Relaxed structures from a DFT study of SiH4 adsorbed on Ir(111) precovered with 7.8 Si per nm²

They can include metastable forms and reference structures, such as a clean host or a free molecule. Learned potentials proposed many of the starting structures, and made any amorphous part.

A slab (H4Ir96Si9), relaxed in rev-vdW-DF2 with the first 64 atoms held:
109
Lattice="10.9144 0 0 -5.4572 9.4522 0 0 0 30" pbc="T T F"
Ir 1.364 0.788 6
Ir 4.093 0.788 6
Ir 6.822 0.788 6
Ir 9.55 0.788 6
Ir 0 3.151 6
Ir 2.729 3.151 6
Ir 5.457 3.151 6
Ir 8.186 3.151 6
Ir -1.364 5.514 6
Ir 1.364 5.514 6
Ir 4.093 5.514 6
Ir 6.822 5.514 6
Ir -2.729 7.877 6
Ir 0 7.877 6
Ir 2.729 7.877 6
Ir 5.457 7.877 6
Ir 0 0 8.228
Ir 2.729 0 8.228
Ir 5.457 0 8.228
Ir 8.186 0 8.228
Ir -1.364 2.363 8.228
Ir 1.364 2.363 8.228
Ir 4.093 2.363 8.228
Ir 6.822 2.363 8.228
Ir -2.729 4.726 8.228
Ir 0 4.726 8.228
Ir 2.729 4.726 8.228
Ir 5.457 4.726 8.228
Ir -4.093 7.089 8.228
Ir -1.364 7.089 8.228
Ir 1.364 7.089 8.228
Ir 4.093 7.089 8.228
Ir 0 1.575 10.456
Ir 2.729 1.575 10.456
Ir 5.457 1.575 10.456
Ir 8.186 1.575 10.456
Ir -1.364 3.938 10.456
Ir 1.364 3.938 10.456
Ir 4.093 3.938 10.456
Ir 6.822 3.938 10.456
Ir -2.729 6.301 10.456
Ir 0 6.301 10.456
Ir 2.729 6.301 10.456
Ir 5.457 6.301 10.456
Ir -4.093 8.665 10.456
Ir -1.364 8.665 10.456
Ir 1.364 8.665 10.456
Ir 4.093 8.665 10.456
Ir 1.364 0.788 12.684
Ir 4.093 0.788 12.684
Ir 6.822 0.788 12.684
Ir 9.55 0.788 12.684
Ir 0 3.151 12.684
Ir 2.729 3.151 12.684
Ir 5.457 3.151 12.684
Ir 8.186 3.151 12.684
Ir -1.364 5.514 12.684
Ir 1.364 5.514 12.684
Ir 4.093 5.514 12.684
Ir 6.822 5.514 12.684
Ir -2.729 7.877 12.684
Ir 0 7.877 12.684
Ir 2.729 7.877 12.684
Ir 5.457 7.877 12.684
Ir -1.352 2.349 14.9
Ir 4.106 2.349 14.9
Ir 1.373 2.363 14.889
Ir 6.83 2.363 14.889
Ir 0 4.724 14.891
Ir 2.728 4.714 14.897
Ir 5.458 4.725 14.892
Ir 8.185 4.715 14.899
Ir -4.084 7.089 14.889
Ir -1.352 7.075 14.899
Ir 1.373 7.089 14.887
Ir 4.106 7.075 14.9
Ir -2.73 9.44 14.898
Ir 2.728 9.441 14.899
Ir -5.456 9.451 14.891
Ir 0.001 9.451 14.89
Ir 0.038 1.563 17.13
Ir 5.496 1.564 17.129
Ir 1.351 3.931 17.13
Ir 6.809 3.932 17.131
Ir 0.038 6.289 17.128
Ir 5.495 6.29 17.131
Ir -4.105 8.658 17.132
Ir 1.352 8.657 17.129
Ir 2.711 1.572 17.168
Ir 8.167 1.57 17.172
Ir -1.325 3.926 17.18
Ir 4.132 3.926 17.18
Ir -2.747 6.296 17.173
Ir 2.708 6.295 17.165
Ir -1.323 8.652 17.177
Ir 4.132 8.652 17.182
Si -1.255 2.283 18.997
Si 4.204 2.285 18.997
Si 2.646 4.665 18.997
Si 8.104 4.665 18.998
Si -1.253 7.01 18.996
Si 4.189 7.003 18.991
Si -2.797 9.396 18.99
Si 2.645 9.389 18.997
H 6.766 7.032 21.068
H 5.574 9.159 21.097
Si 6.225 8.115 21.942
H -3.574 8.73 22.717
H 5.216 7.539 22.877
